Relaxed structures from a DFT study of interstitial N inside the layer in free-standing monolayer MoSi2N4

They can include metastable forms and reference structures, such as a clean host or a free molecule. Learned potentials proposed many of the starting structures, and made any amorphous part.

A slab (Mo36N145Si72, charge +1), relaxed in rev-vdW-DF2:
253
Lattice="17.4158 0 0 -8.7079 15.0825 0 0 0 23" pbc="T T F"
N 1.456 0.836 7.942
N 4.37 0.832 7.909
N 7.271 0.835 7.928
N 10.175 0.839 7.943
N 2.911 3.355 7.924
N 5.815 3.351 7.925
N 8.719 3.351 7.935
N 1.456 5.874 7.922
N 4.359 5.868 7.926
N 7.263 5.865 7.93
N 10.167 5.862 7.937
N -2.895 8.367 7.943
N 0.003 8.374 7.94
N 2.905 8.383 7.926
N 5.807 8.379 7.927
N 8.712 8.375 7.93
N 11.618 8.371 7.935
N -4.344 10.883 7.928
N -1.444 10.886 7.935
N 1.454 10.892 7.933
N 4.353 10.891 7.926
N 7.257 10.889 7.926
N 10.165 10.886 7.926
N -5.792 13.397 7.91
N -2.891 13.401 7.928
N 0.01 13.405 7.935
N 2.909 13.408 7.941
N 5.801 13.4 7.923
N 8.71 13.399 7.925
N 13.078 0.839 7.964
N 15.975 0.835 7.964
N 0.008 3.345 7.963
N 11.624 3.35 7.951
N 14.526 3.345 7.974
N -1.444 5.852 7.964
N 13.071 5.856 7.951
Si 2.921 1.673 8.401
Si 5.819 1.673 8.414
Si 8.719 1.675 8.429
Si 11.62 1.676 8.447
Si 1.463 4.2 8.409
Si 4.366 4.193 8.419
Si 7.266 4.189 8.425
Si 10.168 4.188 8.435
Si -2.898 6.696 8.446
Si 0.007 6.703 8.436
Si 2.91 6.71 8.419
Si 5.812 6.704 8.423
Si 8.714 6.701 8.428
Si 11.616 6.698 8.435
Si -4.347 9.209 8.429
Si -1.447 9.213 8.434
Si 1.455 9.218 8.428
Si 4.356 9.217 8.422
Si 7.26 9.212 8.423
Si 10.165 9.21 8.425
Si -5.796 11.721 8.415
Si -2.895 11.725 8.425
Si 0.005 11.729 8.429
Si 2.905 11.729 8.428
Si 5.804 11.723 8.419
Si 8.712 11.72 8.42
Si -7.244 14.231 8.402
Si -4.343 14.239 8.413
Si -1.442 14.242 8.425
Si 1.458 14.244 8.434
Si 4.358 14.24 8.436
Si 7.255 14.231 8.41
Si 0.012 1.67 8.464
Si 14.526 1.671 8.461
Si -1.44 4.182 8.461
Si 13.07 4.186 8.454
N 2.952 1.668 10.145
N -7.226 14.208 10.146
N 0.02 1.665 10.221
N 5.825 1.674 10.162
N 8.719 1.677 10.176
N 11.623 1.679 10.194
N 14.534 1.671 10.219
N -1.436 4.175 10.219
N 4.371 4.2 10.165
N 7.267 4.192 10.171
N 10.169 4.189 10.182
N 13.075 4.183 10.202
N 1.465 4.252 10.158
N -2.899 6.692 10.193
N 0 6.706 10.187
N 2.91 6.723 10.166
N 5.812 6.707 10.169
N 8.714 6.701 10.174
N 11.617 6.697 10.182
N -4.349 9.208 10.176
N -1.45 9.214 10.18
N 1.451 9.22 10.175
N 4.353 9.219 10.169
N 7.258 9.211 10.169
N 10.163 9.208 10.171
N -5.794 11.715 10.162
N -2.898 11.726 10.171
N 0.002 11.731 10.176
N 2.901 11.731 10.175
N 5.793 11.716 10.167
N 8.708 11.712 10.166
N -4.347 14.241 10.162
N -1.444 14.244 10.171
N 1.455 14.246 10.18
N 4.353 14.244 10.188
N 7.211 14.203 10.159
Mo 5.813 -0.001 11.411
Mo 8.711 0.001 11.422
Mo 11.609 0 11.431
Mo 4.387 2.516 11.405
Mo 7.268 2.515 11.415
Mo 10.163 2.515 11.428
Mo 1.556 2.58 11.355
Mo 0.009 5.047 11.44
Mo 5.817 5.033 11.414
Mo 8.713 5.028 11.422
Mo 11.614 5.026 11.434
Mo 2.927 5.062 11.415
Mo -4.353 7.538 11.428
Mo -1.452 7.544 11.431
Mo 4.361 7.55 11.415
Mo 7.261 7.54 11.417
Mo 10.162 7.537 11.422
Mo 1.455 7.551 11.424
Mo -5.801 10.046 11.416
Mo 5.802 10.046 11.416
Mo 8.71 10.043 11.415
Mo -2.901 10.053 11.422
Mo 0 10.057 11.423
Mo 2.902 10.056 11.42
Mo -7.242 12.541 11.406
Mo 7.24 12.532 11.416
Mo -4.349 12.564 11.411
Mo -1.45 12.569 11.419
Mo 1.45 12.569 11.423
Mo 4.348 12.562 11.424
Mo 8.703 14.961 11.358
Mo -5.796 15.078 11.407
Mo 5.794 15.066 11.44
Mo -1.45 2.513 11.495
Mo 13.066 2.512 11.455
Mo -2.898 5.026 11.455
N 2.935 1.683 12.642
N -7.246 14.214 12.643
N 5.817 1.677 12.658
N 8.708 1.677 12.668
N 11.605 1.676 12.681
N 14.496 1.675 12.728
N -1.459 4.206 12.727
N 4.367 4.196 12.655
N 7.26 4.191 12.663
N 10.158 4.191 12.674
N 13.058 4.192 12.692
N 1.503 4.263 12.668
N -2.905 6.709 12.681
N 0.001 6.715 12.678
N 2.914 6.722 12.665
N 5.809 6.706 12.662
N 8.709 6.704 12.666
N 11.609 6.705 12.674
N -4.354 9.217 12.668
N -1.452 9.221 12.671
N 1.452 9.222 12.669
N 4.354 9.218 12.665
N 7.257 9.213 12.662
N 10.16 9.214 12.664
N -5.8 11.722 12.658
N -2.904 11.732 12.663
N -0.002 11.733 12.668
N 2.899 11.729 12.669
N 5.796 11.713 12.665
N 8.71 11.717 12.656
N -4.352 14.244 12.653
N -1.452 14.246 12.663
N 1.448 14.244 12.671
N 4.345 14.239 12.679
N 7.22 14.165 12.67
N -0.312 1.109 12.845
N 0.34 2.234 12.842
Si 2.895 1.686 14.399
Si 5.799 1.68 14.404
Si 8.695 1.679 14.414
Si 11.588 1.679 14.428
Si 1.43 4.205 14.442
Si 4.347 4.196 14.402
Si 7.248 4.194 14.41
Si 10.146 4.195 14.42
Si 13.043 4.201 14.44
Si -2.917 6.722 14.428
Si -0.008 6.721 14.428
Si 2.9 6.713 14.412
Si 5.801 6.707 14.408
Si 8.701 6.708 14.413
Si 11.6 6.712 14.42
Si -4.363 9.227 14.414
Si -1.459 9.229 14.418
Si 1.447 9.225 14.416
Si 4.35 9.22 14.412
Si 7.252 9.219 14.408
Si 10.152 9.223 14.41
Si -5.812 11.735 14.404
Si -2.91 11.738 14.41
Si -0.008 11.736 14.414
Si 2.894 11.731 14.416
Si 5.796 11.729 14.413
Si 8.7 11.735 14.403
Si -7.269 14.246 14.4
Si -4.361 14.249 14.399
Si -1.461 14.249 14.41
Si 1.438 14.246 14.418
Si 4.334 14.243 14.429
Si 7.232 14.255 14.444
Si 14.481 1.681 14.498
Si -1.472 4.215 14.497
Si -0.048 1.702 14.64
N 1.442 0.843 14.92
N 4.341 0.844 14.889
N 7.244 0.841 14.905
N 10.141 0.839 14.915
N 13.026 0.834 14.935
N 2.887 3.357 14.898
N 5.794 3.355 14.9
N 8.696 3.355 14.91
N 11.594 3.356 14.922
N -1.465 5.898 14.934
N 1.444 5.883 14.915
N 4.347 5.868 14.902
N 7.25 5.869 14.906
N 10.151 5.871 14.913
N 13.051 5.878 14.922
N -2.912 8.395 14.915
N -0.006 8.394 14.914
N 2.898 8.386 14.909
N 5.801 8.382 14.905
N 8.702 8.384 14.906
N 11.603 8.389 14.91
N -4.362 10.903 14.906
N -1.46 10.902 14.909
N 1.443 10.898 14.91
N 4.346 10.894 14.909
N 7.251 10.898 14.902
N 10.152 10.902 14.901
N -5.816 13.415 14.89
N -2.914 13.414 14.902
N -0.012 13.41 14.909
N 2.887 13.405 14.914
N 5.786 13.404 14.916
N 8.696 13.418 14.9
N 14.488 3.366 14.958
N 15.894 0.837 15.091
N -0.035 3.411 15.088

A slab (Mo36N145Si72, net moment 1 μB), relaxed in rev-vdW-DF2:
253
Lattice="17.4158 0 0 -8.7079 15.0825 0 0 0 23" pbc="T T F"
N 16.039 0.957 7.768
N 5.74 13.285 7.775
Si 7.259 14.245 7.945
N 8.758 13.378 8.025
N 1.477 0.834 8.165
N 4.369 0.836 8.197
N 7.274 0.835 8.207
N 10.183 0.83 8.221
N 13.09 0.822 8.207
N 5.816 3.348 8.2
N 8.723 3.343 8.209
N 11.629 3.335 8.221
N 0.017 3.372 8.199
N 2.911 3.353 8.198
N 13.074 5.843 8.216
N -1.448 5.857 8.213
N 1.457 5.868 8.204
N 4.359 5.862 8.2
N 7.265 5.858 8.2
N 10.171 5.852 8.207
N -2.898 8.372 8.208
N 0.003 8.377 8.207
N 2.903 8.373 8.204
N 5.809 8.371 8.198
N 8.717 8.368 8.197
N 11.619 8.367 8.204
N -4.347 10.889 8.204
N -1.443 10.892 8.208
N 1.46 10.894 8.213
N 4.345 10.868 8.199
N 7.272 10.873 8.165
N 10.167 10.885 8.203
N -5.795 13.404 8.203
N -2.888 13.405 8.204
N 0.025 13.407 8.216
N 14.533 3.307 8.256
N 2.949 13.411 8.254
Si 0.008 1.674 8.601
Si 5.811 11.725 8.603
Si 14.584 1.58 8.712
Si 2.916 1.675 8.69
Si 5.82 1.672 8.701
Si 8.729 1.667 8.711
Si 11.645 1.656 8.717
Si -1.447 4.176 8.715
Si 1.461 4.195 8.703
Si 4.363 4.187 8.698
Si 7.269 4.182 8.702
Si 10.177 4.176 8.711
Si 13.086 4.16 8.724
Si -2.897 6.694 8.711
Si 0.002 6.7 8.706
Si 2.907 6.701 8.704
Si 5.812 6.697 8.699
Si 8.719 6.692 8.701
Si 11.623 6.688 8.707
Si -4.348 9.211 8.705
Si -1.447 9.215 8.707
Si 1.455 9.217 8.706
Si 4.354 9.206 8.703
Si 7.264 9.206 8.69
Si 10.167 9.207 8.699
Si -5.799 11.727 8.701
Si -2.895 11.729 8.704
Si 0.011 11.731 8.711
Si 2.916 11.733 8.715
Si 8.707 11.727 8.671
Si -7.254 14.247 8.671
Si -4.342 14.243 8.699
Si -1.432 14.242 8.707
Si 1.488 14.239 8.723
Si 4.468 14.231 8.71
N 6.679 14.588 9.468
N -0.054 1.642 10.389
N 2.896 1.673 10.433
N 5.807 1.675 10.445
N 1.45 4.194 10.445
N 4.355 4.189 10.443
N 7.26 4.188 10.447
N 2.904 6.703 10.448
N 5.807 6.703 10.443
N 8.709 6.703 10.445
N -4.355 9.218 10.448
N 4.35 9.216 10.445
N 7.256 9.225 10.433
N 10.159 9.219 10.442
N -5.812 11.735 10.445
N -2.904 11.732 10.448
N 5.808 11.794 10.389
N 8.685 11.772 10.422
N -7.303 14.244 10.422
N -4.356 14.244 10.442
N 8.712 1.673 10.455
N 11.621 1.67 10.467
N 14.517 1.657 10.5
N -1.451 4.191 10.462
N 10.164 4.187 10.456
N 13.061 4.191 10.468
N -2.903 6.704 10.456
N -0.001 6.704 10.451
N 11.612 6.703 10.452
N -1.453 9.218 10.451
N 1.45 9.218 10.451
N -0.001 11.731 10.455
N 2.902 11.73 10.462
N -1.45 14.244 10.451
N 1.449 14.244 10.468
N 4.374 14.25 10.498
N 7.093 14.34 10.65
Mo -0.01 0.017 11.725
Mo 5.8 0 11.69
Mo 8.703 -0.001 11.704
Mo 1.434 2.509 11.668
Mo 4.348 2.512 11.684
Mo 7.255 2.514 11.694
Mo 10.159 2.514 11.704
Mo 13.058 2.53 11.72
Mo 15.957 2.518 11.708
Mo -2.904 5.033 11.707
Mo -0.001 5.03 11.698
Mo 2.902 5.025 11.69
Mo 5.806 5.027 11.689
Mo 8.708 5.029 11.694
Mo 11.609 5.033 11.704
Mo -4.356 7.545 11.697
Mo -1.453 7.544 11.698
Mo 1.451 7.542 11.694
Mo 4.356 7.543 11.69
Mo 7.255 7.547 11.684
Mo 10.156 7.546 11.69
Mo -2.906 10.057 11.694
Mo -0.003 10.055 11.698
Mo 2.901 10.055 11.698
Mo 5.801 10.072 11.668
Mo 8.704 10.068 11.675
Mo 11.605 10.059 11.689
Mo -4.36 12.571 11.689
Mo -1.456 12.569 11.697
Mo 1.446 12.567 11.706
Mo 4.347 12.573 11.708
Mo 7.237 12.57 11.724
Mo 10.144 12.578 11.681
Mo -5.818 15.08 11.675
Mo 2.888 15.078 11.719
Mo 14.443 0.041 11.878
N 0 1.686 12.946
N 2.888 1.674 12.921
N 5.798 1.677 12.934
N 8.703 1.678 12.945
N 1.45 4.181 12.93
N 4.352 4.187 12.932
N 7.254 4.191 12.938
N 10.155 4.193 12.946
N -2.905 6.711 12.947
N 0 6.706 12.941
N 2.905 6.702 12.934
N 5.807 6.706 12.932
N 8.703 6.709 12.934
N 11.605 6.712 12.942
N -4.36 9.223 12.939
N -1.455 9.22 12.942
N 1.449 9.216 12.941
N 4.361 9.223 12.93
N 7.252 9.231 12.921
N 10.15 9.226 12.929
N -5.817 11.738 12.931
N -2.911 11.734 12.939
N -0.008 11.729 12.946
N 5.797 11.726 12.946
N 8.705 11.732 12.938
N -7.259 14.246 12.938
N -4.366 14.248 12.929
N -1.461 14.245 12.942
N 11.602 1.681 12.961
N 14.502 1.744 13.013
N -1.45 4.199 12.953
N 13.058 4.206 12.96
N 2.896 11.726 12.952
N 1.436 14.24 12.96
N 4.29 14.22 13.012
N 7.252 14.248 13.012
Si -0.006 1.683 14.695
Si 2.896 1.678 14.667
Si 5.799 1.678 14.678
Si 8.701 1.678 14.689
Si 11.602 1.681 14.704
Si 14.505 1.695 14.749
Si -1.457 4.2 14.698
Si 1.448 4.191 14.675
Si 4.351 4.19 14.676
Si 7.253 4.192 14.682
Si 10.154 4.194 14.689
Si 13.057 4.202 14.705
Si -2.908 6.712 14.69
Si -0.003 6.708 14.684
Si 2.901 6.704 14.677
Si 5.803 6.706 14.676
Si 8.703 6.708 14.678
Si 11.604 6.711 14.685
Si -4.361 9.223 14.682
Si -1.458 9.221 14.686
Si 1.446 9.218 14.684
Si 4.351 9.22 14.675
Si 7.251 9.222 14.667
Si 10.153 9.223 14.674
Si -5.812 11.735 14.676
Si -2.911 11.734 14.682
Si -0.01 11.731 14.69
Si 2.891 11.731 14.697
Si 5.796 11.733 14.695
Si 8.704 11.735 14.686
Si -7.262 14.246 14.686
Si -4.362 14.248 14.674
Si -1.462 14.247 14.685
Si 1.439 14.243 14.704
Si 4.333 14.242 14.748
Si 7.25 14.249 14.742
N 1.447 0.841 15.18
N 4.345 0.841 15.171
N 7.247 0.841 15.184
N 10.149 0.839 15.199
N 13.051 0.844 15.23
N 15.963 0.851 15.226
N -0.002 3.359 15.189
N 2.899 3.352 15.172
N 5.801 3.353 15.18
N 8.702 3.355 15.188
N 11.604 3.36 15.199
N 14.509 3.377 15.232
N -1.455 5.877 15.191
N 1.45 5.866 15.177
N 4.353 5.866 15.177
N 7.253 5.869 15.18
N 10.152 5.872 15.184
N 13.054 5.88 15.195
N -2.91 8.388 15.188
N -0.005 8.382 15.186
N 2.901 8.38 15.177
N 5.804 8.383 15.172
N 8.701 8.385 15.171
N 11.601 8.388 15.181
N -4.363 10.899 15.18
N -1.462 10.896 15.188
N 1.44 10.89 15.191
N 4.346 10.891 15.189
N 7.252 10.895 15.179
N 10.154 10.896 15.179
N -5.81 13.409 15.179
N -2.914 13.411 15.181
N -0.016 13.406 15.195
N 2.878 13.398 15.232
N 5.794 13.402 15.226
N 8.712 13.405 15.21

A slab (Mo36N145Si72, charge -1), relaxed in rev-vdW-DF2:
253
Lattice="17.4158 0 0 -8.7079 15.0825 0 0 0 23" pbc="T T F"
N 15.965 1.021 7.575
Si 7.256 14.339 8.087
N 5.778 13.35 8.165
N 8.735 13.35 8.165
N 7.257 10.869 8.348
N 1.424 0.806 8.389
N 4.336 0.831 8.397
N 7.257 0.833 8.392
N 10.177 0.831 8.397
N 13.089 0.806 8.389
N -0.015 3.297 8.445
N 2.887 3.333 8.404
N 5.799 3.342 8.392
N 8.714 3.342 8.392
N 11.626 3.333 8.403
N 14.528 3.297 8.444
N -1.451 5.839 8.41
N 1.442 5.835 8.406
N 4.347 5.849 8.392
N 10.166 5.849 8.392
N 13.071 5.835 8.406
N 7.257 5.853 8.386
N -2.901 8.362 8.396
N -0.002 8.362 8.396
N 2.897 8.36 8.39
N 5.802 8.363 8.38
N 8.711 8.363 8.38
N 11.616 8.36 8.39
N -4.353 10.881 8.39
N -1.451 10.884 8.391
N 1.45 10.881 8.39
N 4.35 10.874 8.381
N 10.163 10.874 8.381
N -5.816 13.394 8.402
N -2.907 13.402 8.391
N 0.004 13.402 8.391
N 2.913 13.394 8.402
Si -0.142 1.522 8.837
Si 14.655 1.522 8.834
Si 5.817 11.735 8.831
Si 8.696 11.735 8.831
Si 2.86 1.654 8.9
Si 5.794 1.665 8.894
Si 8.719 1.665 8.894
Si 11.653 1.654 8.9
Si -1.451 4.145 8.915
Si 1.418 4.144 8.915
Si 13.095 4.144 8.914
Si 4.338 4.171 8.897
Si 7.257 4.176 8.892
Si 10.175 4.171 8.897
Si -2.898 6.68 8.905
Si -0.005 6.68 8.905
Si 2.891 6.681 8.897
Si 5.801 6.688 8.888
Si 8.713 6.688 8.888
Si 11.623 6.681 8.897
Si -4.351 9.204 8.895
Si -1.451 9.204 8.897
Si 1.449 9.204 8.895
Si 4.35 9.204 8.887
Si 7.257 9.205 8.874
Si 10.163 9.204 8.887
Si -5.809 11.72 8.891
Si -2.904 11.724 8.894
Si 0.001 11.724 8.894
Si 2.907 11.72 8.891
Si -7.299 14.225 8.871
Si -4.368 14.238 8.896
Si -1.451 14.239 8.894
Si 1.465 14.238 8.896
Si 4.396 14.225 8.871
N 15.965 0.002 9.585
N 2.888 1.675 10.645
N 5.802 1.673 10.637
N 8.711 1.673 10.637
N 11.625 1.675 10.645
N 4.349 4.187 10.641
N 7.257 4.186 10.635
N 10.164 4.187 10.641
N -2.902 6.705 10.649
N -0.001 6.705 10.649
N 2.901 6.703 10.641
N 5.805 6.702 10.631
N 8.709 6.702 10.631
N 11.612 6.703 10.641
N -4.354 9.217 10.638
N -1.451 9.218 10.64
N 1.451 9.217 10.638
N 4.354 9.22 10.629
N 7.257 9.226 10.616
N 10.159 9.22 10.629
N -5.807 11.732 10.634
N -2.903 11.731 10.636
N 0 11.731 10.636
N 2.905 11.732 10.634
N 5.814 11.777 10.589
N 8.7 11.777 10.589
N -4.356 14.244 10.638
N -1.451 14.243 10.637
N 1.453 14.244 10.638
N -7.305 14.25 10.633
N 4.402 14.25 10.633
N 0.001 1.689 10.674
N 14.513 1.689 10.672
N -1.451 4.197 10.669
N 1.45 4.196 10.66
N 13.063 4.196 10.66
N 7.257 14.44 10.778
Mo 5.804 0 11.883
Mo 8.71 0 11.882
Mo -1.451 2.532 11.921
Mo 1.447 2.53 11.902
Mo 4.35 2.512 11.885
Mo 7.257 2.512 11.881
Mo 10.163 2.512 11.885
Mo 13.066 2.53 11.901
Mo -2.902 5.038 11.905
Mo 0 5.038 11.905
Mo 2.904 5.033 11.893
Mo 5.805 5.028 11.88
Mo 8.708 5.028 11.88
Mo 11.61 5.033 11.893
Mo -4.355 7.547 11.888
Mo -1.451 7.547 11.892
Mo 1.453 7.547 11.888
Mo 4.357 7.548 11.877
Mo 7.257 7.55 11.87
Mo 10.156 7.548 11.877
Mo -5.808 10.06 11.878
Mo -2.903 10.058 11.884
Mo 0.001 10.058 11.884
Mo 2.906 10.06 11.878
Mo 5.809 10.078 11.855
Mo 8.704 10.078 11.855
Mo -7.264 12.58 11.872
Mo -4.356 12.571 11.881
Mo -1.451 12.57 11.882
Mo 1.453 12.571 11.881
Mo 4.361 12.58 11.872
Mo 7.257 12.614 11.862
Mo -5.81 15.08 11.88
Mo 2.907 15.08 11.88
Mo 0.022 0.05 11.982
Mo 14.491 0.05 11.982
N 2.905 1.673 13.135
N 5.805 1.676 13.128
N 8.708 1.676 13.128
N 11.608 1.673 13.135
N 1.455 4.206 13.149
N 4.358 4.191 13.131
N 7.257 4.191 13.126
N 10.156 4.191 13.131
N 13.058 4.206 13.149
N -2.905 6.718 13.142
N 0.002 6.718 13.142
N 2.909 6.714 13.131
N 5.809 6.711 13.121
N 8.704 6.711 13.121
N 11.605 6.714 13.131
N -4.358 9.225 13.128
N -1.451 9.225 13.133
N 1.455 9.225 13.128
N 4.365 9.231 13.114
N 7.257 9.236 13.104
N 10.148 9.231 13.114
N -5.81 11.736 13.123
N -2.904 11.734 13.128
N 0.001 11.734 13.128
N 2.907 11.736 13.123
N 5.814 11.75 13.107
N 8.699 11.75 13.107
N -4.354 14.244 13.129
N -1.451 14.245 13.127
N 1.452 14.244 13.129
N 0.01 1.723 13.187
N 14.504 1.723 13.186
N -1.451 4.213 13.161
N -7.227 14.235 13.152
N 4.325 14.235 13.152
N 7.257 14.265 13.182
Si 7.257 9.229 14.847
Si 0.002 1.695 14.919
Si 2.904 1.681 14.875
Si 5.805 1.679 14.869
Si 8.708 1.679 14.869
Si 11.609 1.681 14.875
Si 14.511 1.695 14.919
Si -1.451 4.207 14.9
Si 1.452 4.203 14.888
Si 4.355 4.195 14.871
Si 7.257 4.194 14.867
Si 10.158 4.195 14.871
Si 13.061 4.203 14.888
Si -2.904 6.717 14.882
Si 0.002 6.717 14.882
Si 2.906 6.714 14.871
Si 5.807 6.711 14.861
Si 8.706 6.711 14.861
Si 11.607 6.714 14.871
Si -4.357 9.227 14.869
Si -1.451 9.228 14.874
Si 1.454 9.227 14.869
Si 4.358 9.228 14.855
Si 10.155 9.228 14.855
Si -5.806 11.74 14.864
Si -2.903 11.738 14.869
Si 0.001 11.738 14.869
Si 2.903 11.74 14.864
Si 5.807 11.745 14.852
Si 8.706 11.745 14.852
Si -4.353 14.249 14.871
Si -1.451 14.249 14.868
Si 1.451 14.249 14.871
Si -7.251 14.25 14.889
Si 4.348 14.25 14.889
Si 7.257 14.258 14.91
N 1.457 0.844 15.403
N 4.357 0.842 15.38
N 7.257 0.842 15.377
N 10.157 0.842 15.38
N 13.056 0.844 15.403
N 15.964 0.853 15.425
N 0.002 3.375 15.421
N 2.906 3.358 15.385
N 5.807 3.356 15.377
N 8.706 3.356 15.377
N 11.607 3.358 15.385
N 14.511 3.375 15.421
N -1.451 5.888 15.399
N 1.456 5.882 15.389
N 4.358 5.873 15.375
N 7.257 5.871 15.371
N 10.155 5.873 15.375
N 13.057 5.882 15.389
N -2.905 8.395 15.384
N 0.003 8.395 15.384
N 2.91 8.392 15.371
N 5.809 8.389 15.361
N 8.704 8.389 15.361
N 11.604 8.392 15.371
N -4.356 10.902 15.375
N -1.451 10.903 15.379
N 1.453 10.902 15.375
N 4.359 10.903 15.362
N 7.257 10.903 15.356
N 10.155 10.903 15.362
N -5.798 13.409 15.391
N -2.901 13.412 15.377
N -0.002 13.412 15.377
N 2.895 13.409 15.391
N 5.8 13.41 15.395
N 8.713 13.41 15.395
